Relaxed structures: I-42d CuAlTe2(001) on P63/mmc MoTe2(0001)

3 cells of CuAlTe2(001) on 10 of MoTe2(0001), with [010] along [1-100]; the film is strained by +2.1% and −1.8% in the plane and −0.1% along its normal. The learned potential PET-MAD placed the film on the substrate, for up to three pairs of terminations. DFT then relaxed up to 6 Å on each side of the interface, with the rest of the substrate held and the rest of the film rigid, and the same atoms of each slab alone.

The interface (21 Al, 21 Cu, 40 Mo and 122 Te atoms), relaxed in r2SCAN+rVV10:
204
Lattice="0 6.1415 0 -17.7291 0 0 0 0 64" pbc="T T F"
Te -15.961 1.024 7.046
Te -12.415 1.024 7.046
Te -8.87 1.024 7.046
Te -5.324 1.024 7.046
Te -1.778 1.024 7.046
Te -14.188 4.094 7.046
Te -10.642 4.094 7.046
Te -7.097 4.094 7.046
Te -3.551 4.094 7.046
Te -0.005 4.094 7.046
Mo -14.19 2.048 8.836
Mo -10.644 2.048 8.836
Mo -7.099 2.048 8.836
Mo -3.553 2.048 8.836
Mo -0.007 2.048 8.836
Mo -15.963 5.119 8.836
Mo -12.417 5.119 8.836
Mo -8.871 5.119 8.836
Mo -5.326 5.119 8.836
Mo -1.78 5.119 8.836
Te -15.962 1.024 10.63
Te -12.416 1.024 10.63
Te -8.87 1.024 10.63
Te -5.325 1.024 10.63
Te -1.779 1.024 10.63
Te -14.189 4.094 10.63
Te -10.643 4.094 10.63
Te -7.098 4.094 10.63
Te -3.552 4.094 10.63
Te -0.006 4.094 10.63
Te -14.183 2.047 14.108
Te -10.637 2.047 14.108
Te -7.092 2.047 14.108
Te -3.546 2.047 14.108
Te 0 2.047 14.108
Te -15.956 5.118 14.108
Te -12.41 5.118 14.108
Te -8.865 5.118 14.108
Te -5.319 5.118 14.108
Te -1.773 5.118 14.108
Mo -15.956 1.024 15.903
Mo -12.41 1.024 15.903
Mo -8.865 1.024 15.903
Mo -5.319 1.024 15.903
Mo -1.773 1.024 15.903
Mo -14.183 4.094 15.903
Mo -10.637 4.094 15.903
Mo -7.092 4.094 15.903
Mo -3.546 4.094 15.903
Mo 0 4.094 15.903
Te -14.183 2.047 17.698
Te -10.637 2.047 17.698
Te -7.092 2.047 17.698
Te -3.546 2.047 17.698
Te 0 2.047 17.698
Te -15.956 5.118 17.698
Te -12.41 5.118 17.698
Te -8.865 5.118 17.698
Te -5.319 5.118 17.698
Te -1.773 5.118 17.698
Te -15.956 1.024 21.227
Te -12.41 1.024 21.227
Te -8.865 1.024 21.227
Te -5.319 1.024 21.227
Te -1.773 1.024 21.227
Te -14.183 4.094 21.227
Te -10.637 4.094 21.227
Te -7.092 4.094 21.227
Te -3.546 4.094 21.227
Te 0 4.094 21.227
Mo -14.183 2.047 23.023
Mo -10.637 2.047 23.023
Mo -7.092 2.047 23.023
Mo -3.546 2.047 23.023
Mo 0 2.047 23.023
Mo -15.956 5.118 23.023
Mo -12.41 5.118 23.023
Mo -8.865 5.118 23.023
Mo -5.319 5.118 23.023
Mo -1.773 5.118 23.023
Te -15.956 1.024 24.818
Te -12.41 1.024 24.818
Te -8.865 1.024 24.818
Te -5.319 1.024 24.818
Te -1.773 1.024 24.818
Te -14.183 4.094 24.818
Te -10.637 4.094 24.818
Te -7.092 4.094 24.818
Te -3.546 4.094 24.818
Te 0 4.094 24.818
Te -17.722 2.056 28.3
Te -14.176 2.06 28.302
Te -10.627 2.055 28.296
Te -7.085 2.059 28.303
Te -3.538 2.056 28.296
Te -15.951 5.133 28.294
Te -12.4 5.131 28.295
Te -8.857 5.131 28.302
Te -5.313 5.131 28.292
Te -1.764 5.129 28.303
Mo -15.953 1.032 30.095
Mo -12.396 1.036 30.092
Mo -8.861 1.037 30.099
Mo -5.308 1.03 30.091
Mo -1.766 1.04 30.097
Mo -17.713 4.101 30.092
Mo -14.178 4.118 30.086
Mo -10.631 4.098 30.089
Mo -7.079 4.112 30.091
Mo -3.548 4.104 30.086
Te -17.72 2.058 31.894
Te -14.175 2.07 31.867
Te -10.632 2.058 31.897
Te -7.078 2.065 31.877
Te -3.543 2.062 31.884
Te -15.947 5.13 31.891
Te -12.4 5.127 31.879
Te -8.86 5.123 31.879
Te -5.309 5.131 31.891
Te -1.768 5.12 31.867
Te -13.804 0.489 35.328
Te -7.872 0.5 35.316
Te -1.922 0.496 35.333
Cu -13.041 1.758 37.321
Cu -7.127 1.77 37.316
Cu -1.212 1.779 37.335
Al -14.848 5.904 37.425
Al -8.932 5.912 37.408
Al -3.015 5.927 37.411
Te -16.896 0.832 38.666
Te -10.986 0.831 38.653
Te -5.077 0.835 38.653
Te -13.832 3.814 38.653
Te -7.923 3.822 38.65
Te -2.015 3.832 38.653
Cu -12.444 5.432 40.137
Cu -6.532 5.434 40.137
Cu -0.624 5.434 40.143
Al -15.419 2.387 40.186
Al -9.511 2.388 40.18
Al -3.6 2.39 40.181
Te -13.904 0.816 41.662
Te -7.994 0.816 41.662
Te -2.084 0.816 41.662
Te -16.883 3.964 41.663
Te -10.974 3.964 41.663
Te -5.064 3.964 41.663
Cu -15.391 5.461 43.139
Cu -9.482 5.461 43.139
Cu -3.572 5.461 43.139
Al -12.439 2.39 43.171
Al -6.53 2.39 43.171
Al -0.62 2.39 43.171
Te -16.817 0.84 44.647
Te -10.908 0.84 44.647
Te -4.998 0.84 44.647
Te -13.968 3.935 44.65
Te -8.059 3.935 44.65
Te -2.149 3.935 44.65
Cu -15.394 2.386 46.136
Cu -9.485 2.386 46.136
Cu -3.575 2.386 46.136
Al -12.438 5.46 46.149
Al -6.528 5.46 46.149
Al -0.618 5.46 46.149
Te -13.928 0.893 47.637
Te -8.019 0.893 47.637
Te -2.109 0.893 47.637
Te -16.858 3.886 47.636
Te -10.949 3.886 47.636
Te -5.039 3.886 47.636
Cu -12.437 2.39 49.113
Cu -6.527 2.39 49.113
Cu -0.617 2.39 49.113
Al -15.394 5.46 49.145
Al -9.485 5.46 49.145
Al -3.575 5.46 49.145
Te -16.923 0.865 50.624
Te -11.014 0.865 50.624
Te -5.104 0.865 50.624
Te -13.862 3.911 50.621
Te -7.953 3.911 50.621
Te -2.043 3.911 50.621
Al -15.394 2.356 52.111
Al -9.484 2.356 52.111
Al -3.574 2.356 52.111
Cu -12.472 5.5 52.141
Cu -6.562 5.5 52.141
Cu -0.652 5.5 52.141
Te -16.784 4.025 53.567
Te -10.874 4.025 53.567
Te -4.965 4.025 53.567
Te -13.928 0.851 53.686
Te -8.018 0.851 53.686
Te -2.109 0.851 53.686
Al -12.879 2.946 54.879
Al -6.969 2.946 54.879
Al -1.06 2.946 54.879
Cu -14.778 4.818 54.96
Cu -8.869 4.818 54.96
Cu -2.959 4.818 54.96
Te -13.555 4.048 56.963
Te -7.645 4.048 56.963
Te -1.735 4.048 56.963

The strained slab of I-42d CuAlTe2(001) alone (21 Al, 21 Cu and 42 Te atoms), relaxed in r2SCAN+rVV10:
84
Lattice="0 6.1415 0 -17.7291 0 0 0 0 35.84" pbc="T T F"
Te -13.8 0.524 7.098
Te -7.891 0.523 7.099
Te -1.98 0.523 7.1
Cu -13.033 1.778 9.096
Cu -7.123 1.777 9.096
Cu -1.213 1.778 9.096
Al -14.861 5.912 9.169
Al -8.952 5.911 9.169
Al -3.042 5.912 9.17
Te -16.897 0.839 10.437
Te -10.988 0.838 10.437
Te -5.078 0.839 10.437
Te -13.835 3.835 10.424
Te -7.926 3.834 10.425
Te -2.015 3.835 10.425
Cu -12.444 5.436 11.918
Cu -6.534 5.436 11.918
Cu -0.624 5.437 11.918
Al -15.417 2.396 11.958
Al -9.508 2.395 11.958
Al -3.598 2.396 11.958
Te -13.901 0.823 13.439
Te -7.991 0.823 13.439
Te -2.081 0.823 13.439
Te -16.88 3.971 13.44
Te -10.971 3.971 13.44
Te -5.061 3.971 13.44
Al -12.436 2.397 14.948
Al -6.527 2.397 14.948
Al -0.617 2.397 14.948
Cu -15.388 5.468 14.916
Cu -9.479 5.468 14.916
Cu -3.569 5.468 14.916
Te -16.814 0.847 16.424
Te -10.905 0.847 16.424
Te -4.995 0.847 16.424
Te -13.965 3.943 16.427
Te -8.056 3.943 16.427
Te -2.146 3.943 16.427
Cu -15.391 2.393 17.913
Cu -9.482 2.393 17.913
Cu -3.572 2.393 17.913
Al -12.435 5.468 17.926
Al -6.525 5.468 17.926
Al -0.615 5.468 17.926
Te -13.926 0.9 19.414
Te -8.016 0.9 19.414
Te -2.106 0.9 19.414
Te -16.855 3.894 19.413
Te -10.946 3.894 19.413
Te -5.036 3.894 19.413
Cu -12.434 2.398 20.89
Cu -6.524 2.398 20.89
Cu -0.614 2.398 20.89
Al -15.391 5.468 20.922
Al -9.482 5.468 20.922
Al -3.572 5.468 20.922
Te -16.92 0.872 22.401
Te -11.011 0.872 22.401
Te -5.101 0.872 22.401
Te -13.859 3.918 22.398
Te -7.95 3.918 22.398
Te -2.04 3.918 22.398
Al -15.391 2.363 23.888
Al -9.481 2.363 23.888
Al -3.571 2.363 23.888
Cu -12.469 5.507 23.918
Cu -6.559 5.507 23.918
Cu -0.649 5.507 23.918
Te -16.781 4.032 25.344
Te -10.871 4.032 25.344
Te -4.962 4.032 25.344
Te -13.925 0.858 25.463
Te -8.015 0.858 25.463
Te -2.106 0.858 25.463
Al -12.876 2.953 26.656
Al -6.966 2.953 26.656
Al -1.057 2.953 26.656
Cu -14.775 4.825 26.737
Cu -8.866 4.825 26.737
Cu -2.956 4.825 26.737
Te -13.552 4.055 28.74
Te -7.642 4.055 28.74
Te -1.732 4.055 28.74
